Relaxed structures: P63/mmc Zr(0001) on Pbam Ca2SnO4(010)

2 cells of Zr(0001) on 1 of Ca2SnO4(010), with [11-20] along [001]; the film is strained by +2.5% and +1.0% in the plane and −1.1% along its normal. The learned potential PET-MAD placed the film on the substrate, for up to three pairs of terminations. DFT then relaxed up to 6 Å on each side of the interface, with the rest of the substrate held and the rest of the film rigid, and the same atoms of each slab alone.

The interface (8 Ca, 16 O, 4 Sn and 10 Zr atoms), relaxed in r2SCAN+rVV10:
38
Lattice="3.2679 0 0 0 5.7479 0 0 0 43.2" pbc="T T F"
O 1.634 0.706 6.569
Ca 0.001 2.175 6.571
O 1.634 3.589 7.548
Ca 0.001 5.294 7.697
O 3.267 1.556 9.017
Sn 1.634 2.86 9.453
O 0 4.165 9.927
Ca 0 0.403 11.21
O 1.634 2.088 11.322
O 1.634 4.962 12.421
Ca 0 3.277 12.533
O 0 1.305 13.816
Sn 1.634 0 14.291
O 0 4.443 14.767
Ca 0 2.471 16.05
O 1.634 0.786 16.162
O 1.634 3.66 17.261
Ca 0 5.345 17.373
O 0 1.569 18.656
Sn 1.634 2.874 19.132
O 0 4.182 19.631
Ca 0 0.403 20.934
O 1.634 2.085 20.982
Ca 3.268 3.286 22.192
O 1.634 4.912 22.266
O 0 1.291 23.197
Sn 1.633 0.285 24.005
O 3.265 3.394 25.47
Zr 1.631 2.526 26.435
Zr 3.265 5.239 26.544
Zr 3.265 1.466 29.006
Zr 1.631 4.319 29.042
Zr 1.631 2.459 31.553
Zr 3.265 5.333 31.553
Zr 3.259 1.479 34.14
Zr 1.625 4.353 34.14
Zr 1.619 2.459 36.542
Zr 3.253 5.333 36.542

The slab of Pbam Ca2SnO4(010) alone (8 Ca, 16 O and 4 Sn atoms), relaxed in r2SCAN+rVV10:
28
Lattice="3.2679 0 0 0 5.7479 0 0 0 32" pbc="T T F"
O 1.634 0.706 7.065
Ca 0.001 2.175 7.067
O 1.634 3.589 8.044
Ca 0.001 5.294 8.193
O 3.267 1.556 9.513
Sn 1.634 2.86 9.949
O 0 4.165 10.423
Ca 0 0.403 11.706
O 1.634 2.088 11.818
O 1.634 4.962 12.917
Ca 0 3.277 13.028
O 0 1.305 14.312
Sn 1.634 0 14.787
O 0 4.443 15.262
Ca 0 2.471 16.546
O 1.634 0.786 16.658
O 1.634 3.66 17.757
Ca 0 5.345 17.869
O 0 1.569 19.152
Sn 1.634 2.874 19.628
O 0 4.179 20.073
Ca 0 0.403 21.325
O 1.634 2.093 21.503
O 1.634 4.951 22.519
Ca 0 3.276 22.765
O 0 1.317 23.962
Sn 1.634 0.03 24.344
O 3.268 4.653 24.932

The strained slab of P63/mmc Zr(0001) alone (10 Zr atoms), relaxed in r2SCAN+rVV10:
10
Lattice="3.2679 0 0 0 5.7479 0 0 0 23.04" pbc="T T F"
Zr 1.627 2.401 6.55
Zr 3.261 5.275 6.55
Zr 3.262 1.42 8.93
Zr 1.628 4.294 8.93
Zr 1.631 2.423 11.516
Zr 3.265 5.297 11.516
Zr 3.259 1.443 14.104
Zr 1.625 4.317 14.104
Zr 1.619 2.423 16.506
Zr 3.253 5.297 16.506
